Relaxed structures from a DFT study of interstitial H near the interface of SiO2 on the polar faces of 4H-SiC

They can include metastable forms and reference structures, such as a clean host or a free molecule. Learned potentials proposed many of the starting structures, and made any amorphous part.

A periodic cell (C91H9O63Si120, charge -1), relaxed in HSE06:
283
Lattice="11.0972 0 0 -0.4268 11.089 0 -0.8096 0.6209 25.9901" pbc="T T T"
C 4.036 4.636 0.516
C 3.146 7.627 0.637
C 7.94 1.05 0.745
C 4.903 1.64 0.68
C 0.947 5.299 0.734
C 6.132 6.865 0.712
C 8.248 9.036 0.699
C 10.827 0.119 0.779
C 1.864 2.386 0.778
C 9.99 3.053 0.807
C 7.01 3.893 0.789
C 9.164 6.071 0.811
C 0.162 8.293 0.813
C 5.284 9.823 0.787
C 2.296 10.562 0.775
Si 2.73 5.856 1.175
Si 3.602 2.904 1.252
Si 5.713 5.133 1.298
Si 7.832 7.327 1.345
Si 4.853 8.09 1.333
Si 1.875 8.821 1.35
Si 7.014 10.329 1.273
Si 1.437 0.663 1.388
Si 6.573 2.179 1.361
Si 0.583 3.582 1.397
Si 8.717 4.323 1.396
Si -0.246 6.588 1.44
Si 9.958 9.504 1.375
Si 4.01 11.045 1.373
Si 9.612 1.367 1.509
C 2.734 5.847 3.13
C 6.578 2.157 3.246
C 3.603 2.904 3.176
C 5.711 5.116 3.2
C 7.86 7.324 3.233
C 4.861 8.078 3.22
C 1.889 8.809 3.239
C 7.018 10.317 3.195
C 1.452 0.672 3.269
C 9.586 1.392 3.343
C 0.603 3.612 3.275
C 8.719 4.363 3.269
C -0.236 6.576 3.294
C 9.982 9.525 3.261
C 4.019 11.039 3.251
Si 5.294 3.393 3.847
Si 2.325 4.132 3.827
Si 4.433 6.346 3.823
Si 6.577 8.576 3.832
Si 6.156 0.433 3.863
Si 3.169 1.183 3.861
Si 0.196 1.899 3.926
Si 8.283 2.638 3.893
Si 10.43 4.849 3.894
Si 7.422 5.601 3.853
Si 1.483 7.076 3.852
Si 9.567 7.809 3.886
Si 3.591 9.311 3.867
Si 0.603 10.03 3.88
Si 8.711 10.754 3.9
C 5.303 3.387 5.745
C 2.334 4.132 5.736
C 7.432 5.603 5.744
C 4.444 6.35 5.726
C 1.484 7.079 5.747
C 6.58 8.572 5.732
C 6.161 0.423 5.754
C 3.174 1.179 5.761
C 0.191 1.903 5.798
C 8.287 2.638 5.772
C 10.433 4.856 5.771
C 9.575 7.813 5.768
C 3.598 9.31 5.76
C 0.611 10.035 5.774
C 8.714 10.76 5.779
Si 1.473 0.674 6.402
Si 9.57 1.401 6.384
Si 6.577 2.144 6.376
Si 3.604 2.899 6.386
Si 0.631 3.635 6.38
Si 8.719 4.368 6.37
Si 5.72 5.118 6.357
Si 2.754 5.851 6.381
Si -0.224 6.585 6.368
Si 7.856 7.335 6.358
Si 4.876 8.073 6.367
Si 1.899 8.804 6.387
Si 10.002 9.537 6.397
Si 7.006 10.283 6.393
Si 4.028 11.032 6.388
C 8.728 4.367 8.246
C 5.723 5.121 8.237
C -0.214 6.591 8.242
C 7.859 7.342 8.231
C 1.476 0.679 8.289
C 9.573 1.399 8.253
C 6.577 2.135 8.255
C 3.61 2.895 8.281
C 0.642 3.638 8.255
C 2.756 5.851 8.275
C 4.884 8.073 8.259
C 1.904 8.806 8.275
C 10.008 9.544 8.278
C 7.011 10.289 8.282
C 4.031 11.03 8.282
Si 10.038 3.114 8.846
Si 6.989 3.867 8.83
Si 9.161 6.125 8.82
Si 7.872 0.927 8.913
Si 4.88 1.662 8.937
Si 1.907 2.411 8.922
Si 4.031 4.618 8.913
Si 1.05 5.356 8.909
Si 6.163 6.841 8.882
Si 3.187 7.575 8.911
Si 0.196 8.31 8.898
Si 8.294 9.055 8.9
Si 5.306 9.794 8.917
Si 2.33 10.532 8.912
Si -0.667 11.275 8.905
C 10.055 3.102 10.702
C 6.986 3.858 10.676
C 9.166 6.132 10.665
C 7.88 0.933 10.818
C 1.91 2.421 10.823
C 4.04 4.62 10.814
C 1.054 5.353 10.814
C 6.171 6.84 10.772
C 3.197 7.579 10.811
C 0.197 8.305 10.784
C 8.297 9.056 10.79
C 5.312 9.796 10.815
C 2.331 10.535 10.796
C -0.667 11.285 10.792
C 4.882 1.663 10.86
Si 8.736 4.365 11.085
Si 1.474 0.687 11.402
Si 6.609 2.175 11.445
Si 5.775 5.103 11.378
Si 2.768 5.855 11.448
Si -0.254 6.572 11.396
Si 7.886 7.309 11.383
Si 1.902 8.81 11.413
Si 10.017 9.553 11.392
Si 7.023 10.291 11.436
Si 9.589 1.436 11.452
Si 3.603 2.914 11.497
Si 0.606 3.632 11.455
Si 4.909 8.07 11.453
Si 4.027 11.011 11.474
C 8.747 4.349 12.806
C 5.826 5.092 13.25
C 1.482 0.69 13.252
C 2.793 5.873 13.347
C -0.276 6.544 13.293
C 7.91 7.279 13.272
C 1.891 8.808 13.282
C 10.025 9.568 13.255
C 7.027 10.293 13.319
C 9.588 1.463 13.421
C 6.628 2.19 13.369
C 0.569 3.636 13.403
C 4.936 8.064 13.38
C 4.03 10.995 13.388
C 3.587 2.936 13.453
Si 10.199 4.804 13.839
Si 7.646 5.447 13.781
Si 9.603 7.827 13.846
Si 8.363 2.893 13.868
Si 5.357 3.428 13.948
Si 4.568 6.311 13.906
Si 1.433 7.086 13.893
Si 0.629 10.057 13.874
Si 8.737 10.783 13.927
Si 6.178 0.444 13.964
Si 3.167 1.158 13.953
Si 0.231 1.881 13.992
Si 2.25 4.214 14.04
Si 6.678 8.538 13.957
Si 3.579 9.226 14.011
C 8.724 4.421 15.121
H 1.282 7.163 15.341
O 4.819 6.172 15.526
O 9.545 7.955 15.469
O 0.687 10.223 15.51
O 8.746 10.519 15.548
O 6.072 0.467 15.575
O 2.955 1.042 15.575
O 0.43 1.661 15.643
O 5.535 3.646 15.569
O 1.986 4.525 15.646
O 7.008 8.575 15.579
O 3.402 8.939 15.615
Si 8.501 9.013 16.145
Si 1.535 0.551 16.216
H 8.707 4.463 16.206
Si 5.2 4.926 16.504
Si 6.243 0.801 17.141
Si 2.421 5.173 17.083
O 2.529 6.783 17.066
Si 3.195 8.27 17.096
H 10.388 1.778 17.183
O 7.461 1.851 17.27
O 3.886 4.564 17.361
O 6.272 5.3 17.637
O 4.906 1.515 17.725
O 8.771 8.983 17.695
O 4.662 8.21 17.758
O 1.226 11.506 17.802
O 6.107 10.473 17.87
O 9.972 1.593 18.031
O 2.23 9.166 17.998
O 1.52 4.652 18.315
Si 8.563 2.268 18.385
O 8.718 3.892 18.435
Si 5.649 9.123 18.66
O 8.971 6.565 18.767
Si 1.474 10.287 18.898
Si 8.5 8.112 19.045
Si 4.535 2.256 19.123
O 6.864 8.186 19.128
O 2.973 2.645 19.224
Si 5.877 5.076 19.237
O 5.447 3.534 19.409
Si 8.699 5.143 19.48
O 0.086 9.788 19.461
Si 1.872 3.741 19.629
H 4.83 5.991 19.685
O 8.022 1.688 19.785
O 4.841 9.604 19.957
O 0.512 3.043 20.138
O 7.213 5.258 20.119
O 2.481 10.677 20.134
O 4.917 1.2 20.267
O 9.212 8.691 20.314
Si 4.016 10.797 20.64
O 9.749 4.826 20.657
O 2.428 4.658 20.873
Si -0.858 9.974 20.878
Si 8.537 1.206 21.246
O 8.802 10.875 21.196
Si -0.535 3.565 21.271
H -0.046 11.167 21.304
O 9.553 2.406 21.718
O 1.04 6.682 21.771
O -0.263 9.019 22.138
O 7.214 1.133 22.221
Si 1.624 5.231 22.168
O 4.468 10.717 22.198
O 0.401 4.182 22.471
Si 0.167 7.642 22.746
Si 5.569 11.559 23.05
O 9.968 6.753 23.22
O 2.509 5.46 23.512
O 5.159 1.516 23.925
O 8.791 4.464 24.141
O 1.133 7.872 24.063
O 6.154 10.639 24.237
O 9.738 2.043 24.346
O 4.122 3.697 24.267
O 5.046 5.998 24.328
O 3.912 8.195 24.291
O 6.657 8.236 24.312
O 2.573 1.605 24.413
O 2.35 10.115 24.356
O 8.691 10.385 24.366
O -0.029 11.247 24.372
Si 9.578 5.869 24.487
Si 3.653 5.17 24.612
Si 4.031 2.206 24.793
Si 5.29 7.519 24.832
Si 2.404 8.556 24.765
Si 7.29 9.679 24.82
Si 1.469 11.322 24.917
Si 9.606 11.636 24.899
Si 8.771 3.123 25.069
O -0.121 5.636 25.323
O 7.423 2.144 25.363
O 8.555 6.772 25.376
H 0.976 3.017 25.675
H 6.23 4.499 25.685
H -0.662 8.868 25.708
H 4.445 10.459 25.684

A periodic cell (C182H17O126Si240, charge +1), relaxed in HSE06:
565
Lattice="10.6704 11.089 0 -11.524 11.089 0 -0.8096 0.6209 25.9901" pbc="T T T"
C 4.058 4.631 0.513
C 3.631 15.72 0.515
C 3.167 7.622 0.638
C 2.734 18.709 0.64
C 0.968 5.298 0.734
C -4.946 6.86 0.714
C 6.153 6.86 0.712
C -2.827 9.028 0.713
C 8.27 9.032 0.711
C -3.564 12.13 0.745
C 7.535 12.134 0.744
C -6.592 12.719 0.659
C 4.506 12.72 0.657
C 0.543 16.386 0.729
C 1.885 2.379 0.772
C -1.085 3.05 0.803
C -1.915 6.066 0.816
C 0.181 8.288 0.816
C -5.796 9.813 0.792
C 5.303 9.815 0.792
C -8.781 10.557 0.77
C 2.315 10.557 0.771
C -0.676 11.201 0.776
C 10.422 11.201 0.779
C 1.46 13.467 0.772
C -1.51 14.14 0.792
C -4.494 14.976 0.786
C 6.604 14.977 0.791
C -2.339 17.156 0.801
C -0.247 19.379 0.814
Si 2.749 5.849 1.182
Si -7.899 13.985 1.245
Si 3.2 13.982 1.247
Si 2.324 16.937 1.186
Si -6.225 8.084 1.345
Si 4.873 8.084 1.343
Si -4.067 10.322 1.285
Si 7.031 10.327 1.285
Si -5.791 16.216 1.304
Si 5.309 16.216 1.308
Si 0.605 3.578 1.399
Si -2.361 4.318 1.403
Si -0.228 6.582 1.448
Si -3.246 7.318 1.361
Si 1.893 8.815 1.356
Si -1.118 9.497 1.389
Si -7.066 11.041 1.374
Si 4.033 11.04 1.373
Si -10.067 11.75 1.393
Si 1.031 11.747 1.394
Si -4.93 13.262 1.363
Si 6.169 13.263 1.364
Si 0.18 14.664 1.396
Si -2.79 15.408 1.395
Si -0.654 17.673 1.442
Si -3.673 18.411 1.353
Si 1.464 19.908 1.358
Si -1.546 20.59 1.389
Si -1.895 12.451 1.51
Si 9.203 12.454 1.512
C 2.749 5.841 3.131
C 2.322 16.929 3.131
C -3.224 7.318 3.24
C -6.223 8.071 3.224
C 4.876 8.071 3.224
C 1.904 8.803 3.24
C -4.065 10.311 3.199
C 7.033 10.312 3.199
C -7.064 11.035 3.249
C 4.033 11.035 3.249
C -4.931 13.239 3.244
C 6.166 13.239 3.246
C -7.904 13.986 3.169
C 3.193 13.985 3.17
C -5.798 16.199 3.201
C 5.299 16.199 3.204
C -3.648 18.406 3.234
C 1.476 19.893 3.24
C 0.618 3.607 3.273
C -2.363 4.356 3.272
C -0.223 6.57 3.298
C -1.1 9.52 3.266
C -10.057 11.755 3.269
C 1.04 11.755 3.269
C -1.923 12.477 3.34
C 9.174 12.476 3.343
C 0.191 14.697 3.268
C -2.789 15.446 3.264
C -0.65 17.659 3.292
C -1.526 20.609 3.267
Si 2.34 4.124 3.828
Si 4.446 6.34 3.829
Si -4.508 8.57 3.842
Si 6.59 8.57 3.839
Si -6.216 14.475 3.849
Si 1.914 15.212 3.828
Si 4.02 17.429 3.83
Si 0.209 1.894 3.929
Si -0.653 4.843 3.9
Si -3.661 5.593 3.861
Si 1.496 7.07 3.857
Si -1.518 7.802 3.895
Si -7.493 9.306 3.872
Si 3.605 9.306 3.872
Si 0.617 10.024 3.887
Si -2.373 10.749 3.905
Si 8.724 10.75 3.907
Si -5.355 11.517 3.868
Si 5.742 11.517 3.869
Si -8.341 12.267 3.864
Si 2.757 12.266 3.863
Si -0.217 12.983 3.927
Si -3.228 13.722 3.895
Si 7.87 13.721 3.898
Si 4.882 14.474 3.85
Si -1.081 15.932 3.896
Si -4.089 16.683 3.857
Si 1.068 18.16 3.856
Si -1.945 18.892 3.892
Si 0.189 21.115 3.887
C 2.343 4.125 5.737
C -3.657 5.595 5.75
C 4.452 6.343 5.73
C -4.509 8.565 5.738
C 6.589 8.565 5.736
C -6.212 14.469 5.746
C 4.885 14.469 5.747
C 1.916 15.214 5.735
C -4.083 16.685 5.746
C 4.025 17.432 5.73
C 1.066 18.162 5.748
C 0.2 1.897 5.8
C -0.655 4.849 5.775
C 1.493 7.072 5.75
C -1.514 7.807 5.774
C -7.491 9.304 5.763
C 3.606 9.304 5.763
C 0.62 10.029 5.778
C -2.375 10.754 5.782
C 8.723 10.754 5.784
C -5.355 11.505 5.757
C 5.742 11.505 5.758
C -8.341 12.262 5.763
C 2.756 12.261 5.762
C -0.227 12.986 5.798
C -3.228 13.721 5.772
C 7.869 13.72 5.775
C -1.082 15.938 5.771
C -1.94 18.895 5.771
C 0.193 21.118 5.778
Si 0.641 3.628 6.384
Si -2.37 4.361 6.376
Si 2.762 5.843 6.385
Si -0.216 6.578 6.373
Si -3.234 7.327 6.364
Si -6.213 8.067 6.373
Si 4.884 8.066 6.372
Si 1.907 8.797 6.392
Si -1.087 9.531 6.401
Si -4.083 10.277 6.398
Si 7.014 10.277 6.398
Si -7.061 11.026 6.393
Si 4.036 11.025 6.393
Si -10.042 11.757 6.407
Si 1.055 11.756 6.405
Si -1.946 12.484 6.387
Si 9.151 12.484 6.389
Si -4.939 13.226 6.379
Si 6.158 13.226 6.38
Si -7.912 13.981 6.389
Si 3.186 13.981 6.389
Si 0.213 14.717 6.382
Si -2.797 15.45 6.373
Si -5.796 16.2 6.361
Si 5.302 16.2 6.362
Si 2.335 16.932 6.384
Si -0.643 17.667 6.371
Si -3.66 18.416 6.363
Si 1.48 19.887 6.391
Si -1.514 20.62 6.401
C -0.211 6.583 8.247
C -3.235 7.334 8.238
C -2.792 15.448 8.249
C -5.797 16.202 8.243
C 5.3 16.202 8.243
C -0.638 17.672 8.245
C -3.662 18.423 8.237
C 0.646 3.629 8.26
C -2.366 4.358 8.252
C 2.76 5.843 8.281
C -6.21 8.066 8.266
C 4.887 8.065 8.265
C -9.189 8.798 8.28
C 1.908 8.798 8.28
C -1.086 9.536 8.284
C -4.083 10.281 8.288
C 7.014 10.281 8.288
C -7.062 11.022 8.288
C 4.035 11.022 8.287
C -10.044 11.76 8.294
C 1.053 11.76 8.293
C -1.947 12.481 8.257
C 9.151 12.481 8.259
C -4.942 13.216 8.26
C 6.154 13.216 8.261
C -7.91 13.976 8.286
C 3.187 13.975 8.285
C 0.219 14.718 8.257
C 2.333 16.932 8.279
C -1.512 20.625 8.283
Si -1.055 3.107 8.849
Si -1.934 6.117 8.825
Si -1.483 14.196 8.847
Si -4.532 14.948 8.834
Si 6.565 14.948 8.835
Si -2.361 17.206 8.823
Si 1.054 5.347 8.911
Si -4.932 6.833 8.888
Si -7.907 7.567 8.915
Si 3.19 7.567 8.916
Si 0.199 8.302 8.901
Si -2.8 9.047 8.903
Si -5.788 9.785 8.922
Si 5.309 9.785 8.922
Si -8.764 10.524 8.916
Si 2.333 10.524 8.915
Si -11.76 11.267 8.908
Si -0.663 11.267 8.907
Si -3.649 12.008 8.915
Si 7.448 12.008 8.916
Si -6.64 12.742 8.939
Si 4.456 12.742 8.939
Si -9.613 13.491 8.925
Si 1.484 13.491 8.923
Si -7.489 15.698 8.917
Si 3.608 15.698 8.916
Si 0.627 16.436 8.909
Si -5.359 17.922 8.887
Si -0.228 19.391 8.9
Si -3.227 20.136 8.903
C -1.042 3.095 10.709
C -1.933 6.122 10.671
C -1.47 14.183 10.706
C -4.539 14.939 10.683
C 6.558 14.938 10.684
C -2.36 17.212 10.67
C 1.054 5.344 10.82
C -4.93 6.832 10.783
C -7.902 7.569 10.819
C 3.195 7.568 10.82
C 0.195 8.296 10.79
C -2.801 9.047 10.797
C -5.787 9.786 10.826
C 5.31 9.785 10.825
C -8.767 10.526 10.804
C 2.329 10.525 10.803
C -11.763 11.276 10.799
C -0.667 11.275 10.797
C -3.645 12.013 10.824
C 7.453 12.013 10.825
C -9.614 13.5 10.83
C 1.482 13.499 10.827
C -7.484 15.699 10.823
C 3.613 15.699 10.821
C 0.626 16.432 10.817
C -5.357 17.921 10.783
C -0.231 19.385 10.789
C -3.228 20.136 10.796
C -6.642 12.741 10.867
C 4.454 12.74 10.867
Si -2.363 4.356 11.089
Si -2.79 15.445 11.088
Si -5.324 5.094 11.385
Si -0.257 6.562 11.394
Si -3.214 7.3 11.386
Si -9.199 8.801 11.415
Si 1.898 8.8 11.416
Si -1.083 9.543 11.392
Si -4.076 10.282 11.439
Si 7.021 10.282 11.438
Si -10.05 11.766 11.407
Si 1.046 11.766 11.405
Si -1.936 12.516 11.449
Si -4.917 13.256 11.445
Si 6.18 13.255 11.447
Si -5.751 16.183 11.385
Si 2.339 16.934 11.448
Si -0.683 17.651 11.392
Si -3.641 18.39 11.384
Si -1.509 20.633 11.392
Si -1.509 1.427 11.451
Si 0.605 3.623 11.456
Si 2.766 5.845 11.452
Si -6.195 8.062 11.461
Si 4.902 8.062 11.461
Si -7.072 11.001 11.48
Si 4.022 11 11.478
Si -7.921 13.991 11.498
Si 3.175 13.992 11.496
Si 0.178 14.711 11.451
C -2.357 4.339 12.812
C -2.783 15.429 12.812
C -5.278 5.082 13.265
C -0.284 6.532 13.294
C -3.196 7.27 13.281
C -9.217 8.799 13.288
C 1.879 8.796 13.29
C -1.08 9.558 13.261
C -4.076 10.283 13.329
C 7.02 10.282 13.328
C -10.046 11.768 13.264
C 1.049 11.767 13.263
C -5.704 16.172 13.266
C -0.71 17.621 13.292
C -3.622 18.359 13.28
C -1.507 20.647 13.262
C -1.513 1.454 13.427
C 0.566 3.628 13.411
C 2.788 5.86 13.359
C -6.177 8.057 13.404
C 4.921 8.057 13.405
C -7.073 10.985 13.407
C 4.019 10.982 13.402
C -1.941 12.542 13.426
C -4.9 13.271 13.377
C 6.195 13.269 13.378
C 0.137 14.715 13.405
C 2.359 16.95 13.352
C -7.939 14.011 13.461
C 3.155 14.013 13.458
Si -0.903 4.794 13.841
Si -3.458 5.437 13.787
Si -1.5 7.814 13.841
Si -1.327 15.883 13.836
Si -3.884 16.528 13.784
Si -1.926 18.903 13.838
Si -2.741 2.883 13.869
Si -6.541 6.299 13.915
Si 4.559 6.3 13.919
Si 1.421 7.072 13.891
Si -10.479 10.047 13.879
Si 0.618 10.045 13.878
Si -2.366 10.776 13.925
Si 8.73 10.778 13.923
Si -3.166 13.971 13.864
Si 0.996 18.163 13.886
Si 0.224 1.875 13.99
Si 2.251 4.196 14.038
Si -4.432 8.528 13.957
Si 6.665 8.528 13.955
Si -7.54 9.221 14.025
Si 3.556 9.217 14.028
Si -5.349 11.526 13.965
Si 5.742 11.523 13.963
Si -8.363 12.238 13.963
Si 2.734 12.239 13.957
Si -0.203 12.962 13.987
Si -6.173 14.505 13.954
Si 4.922 14.505 13.954
Si 1.819 15.288 14.029
C -2.377 4.407 15.129
C -2.801 15.495 15.125
H 1.261 7.141 15.338
H 0.836 18.236 15.334
O -6.308 6.16 15.546
O -1.555 7.945 15.472
O -10.43 10.213 15.525
O 0.672 10.211 15.524
O -1.983 19.03 15.472
O 4.809 6.165 15.552
O -4.103 8.566 15.589
O 6.995 8.561 15.589
O 3.326 8.941 15.649
O -7.773 8.961 15.645
O -2.358 10.516 15.559
O 8.738 10.515 15.556
O 5.629 11.546 15.581
O -5.433 11.571 15.587
O -8.576 12.117 15.594
O 2.521 12.123 15.589
O -6.009 14.718 15.59
O 5.082 14.715 15.587
O 1.556 15.586 15.646
O 0.422 1.657 15.652
O 2.015 4.477 15.66
O -0.01 12.741 15.652
Si -2.605 9.003 16.119
Si -3.033 20.094 16.11
H -2.393 4.447 16.214
Si -10.002 11.632 16.213
Si 1.1 11.63 16.209
H -2.816 15.536 16.211
Si -6.335 16.002 16.511
Si 4.754 16 16.51
H -1.143 12.818 17.049
H -0.717 1.765 17.076
Si 2.403 5.137 17.092
O 2.444 6.75 17.084
Si 3.068 8.248 17.103
Si -8.018 8.269 17.1
Si 5.776 11.856 17.142
Si 1.977 16.25 17.065
O 2.027 17.86 17.075
Si -5.303 11.874 17.15
O 7.001 12.882 17.335
O -4.083 12.924 17.364
O -7.633 15.678 17.419
O 3.441 15.662 17.393
O -4.839 5.272 17.653
O -2.342 8.948 17.688
O -6.638 12.585 17.744
O 4.439 12.56 17.747
O -5.252 16.343 17.673
O -2.764 20.029 17.684
O -6.562 8.224 17.782
O 4.522 8.194 17.798
O -9.89 11.489 17.818
O 1.215 11.49 17.813
O -1.097 1.548 17.937
O -5.026 10.447 17.877
O 6.054 10.421 17.859
O -1.495 12.652 17.935
O -9.023 9.098 18.064
O 2.07 9.093 18.058
O 1.507 4.594 18.322
O 1.073 15.731 18.311
Si -2.902 13.215 18.414
Si 8.17 13.251 18.387
O -2.392 3.782 18.525
Si -5.521 9.098 18.634
Si 5.555 9.092 18.634
O -2.167 6.485 18.724
O -2.727 14.838 18.69
O -2.592 17.577 18.762
Si -2.715 7.996 18.933
Si -9.627 10.32 18.934
Si 1.468 10.316 18.928
Si -3.156 19.113 18.935
O -4.324 8.095 19.037
O -4.759 19.179 19.041
Si -7.003 13.308 19.149
Si 4.089 13.316 19.138
Si -5.244 5.049 19.244
Si -5.741 16.138 19.245
O -8.564 13.685 19.269
O 2.513 13.695 19.259
O 4.993 14.596 19.424
Si -2.423 5.077 19.497
O -6.093 14.589 19.459
Si -2.951 16.194 19.483
Si 1.864 3.712 19.646
Si 1.449 14.838 19.609
H -6.283 5.965 19.706
O 0.058 10.027 19.653
H -6.768 17.064 19.699
O -0.359 21.093 19.67
O -3.335 12.485 19.785
O 7.745 12.54 19.779
O -6.239 9.569 19.988
O 4.854 9.577 19.988
O -3.904 5.226 20.133
O 0.024 14.209 20.121
O 0.503 3.02 20.177
O -8.597 10.66 20.159
O 2.494 10.657 20.155
O -4.389 16.343 20.156
O -2.063 8.609 20.264
O -6.579 12.255 20.285
O 4.487 12.273 20.292
O -2.481 19.675 20.272
O -1.338 4.858 20.666
Si -7.051 10.768 20.671
Si 4.038 10.777 20.673
Si -0.997 9.675 20.822
O -1.855 16.028 20.831
Si -1.439 20.782 20.824
O 2.432 4.644 20.873
O 2.002 15.73 20.871
Si -0.529 3.603 21.295
O -1.821 10.974 21.348
O 9.242 10.973 21.317
Si -2.863 12.202 21.293
Si 8.238 12.254 21.282
Si -0.913 14.622 21.347
H -1.873 16.729 21.525
O -1.564 2.457 21.736
O -2.012 13.551 21.71
O 0.608 17.756 21.746
O 1.058 6.683 21.764
O -0.225 8.997 22.067
O -0.696 20.069 22.082
Si 1.656 5.232 22.177
O -6.591 10.681 22.222
O 4.506 10.69 22.22
O -4.181 12.011 22.212
O 6.914 12.021 22.202
Si 1.262 16.332 22.178
O 0.412 4.207 22.486
O -0.004 15.298 22.493
Si 0.203 7.619 22.769
Si -0.224 18.706 22.767
Si -5.487 11.518 23.077
Si 5.616 11.53 23.067
O -1.547 17.764 23.137
O -1.121 6.785 23.224
O 2.538 5.484 23.509
O 2.117 16.591 23.508
O -6.297 12.66 23.845
O 4.796 12.664 23.842
O -2.268 4.461 24.129
O 1.153 7.908 24.051
O -2.681 15.526 24.105
O 0.707 18.976 24.051
O -7.403 14.785 24.243
O 3.668 14.784 24.233
O -1.344 2.032 24.337
O -6.021 5.988 24.326
O -7.178 8.167 24.286
O -4.431 8.245 24.302
O 3.934 8.185 24.285
O -8.748 10.095 24.34
O 2.374 10.111 24.349
O -4.937 10.644 24.301
O 6.158 10.65 24.294
O -0.003 11.249 24.348
O -1.772 13.109 24.32
O -6.449 17.083 24.322
O -4.848 19.336 24.304
O -2.393 10.374 24.355
O -11.104 11.251 24.35
O -8.889 12.655 24.378
O 2.198 12.665 24.38
O -2.818 21.468 24.356
Si -1.508 5.875 24.496
Si -1.932 16.937 24.499
Si -7.845 16.259 24.619
Si 3.26 16.259 24.631
Si -5.786 7.511 24.84
Si 5.314 7.515 24.838
Si -8.667 8.551 24.788
Si 2.439 8.559 24.782
Si -7.445 13.289 24.768
Si 3.65 13.288 24.766
Si -3.787 9.668 24.853
Si 7.307 9.68 24.851
Si -9.605 11.317 24.92
Si 1.497 11.317 24.923
Si -1.467 11.619 24.909
Si 9.627 11.632 24.909
Si -2.302 3.122 25.072
Si -2.729 14.191 25.071
O -0.101 5.665 25.314
O -0.518 16.768 25.297
O -2.961 17.846 25.35
O -2.544 6.765 25.374
O -4.075 13.219 25.356
O 7.019 13.231 25.359
H 0.992 3.009 25.668
H -0.647 8.861 25.712
H -6.636 10.445 25.69
H 4.464 10.447 25.69
H 0.572 14.092 25.668
H -5.278 15.583 25.682
H 5.827 15.585 25.687
H -1.077 19.964 25.71
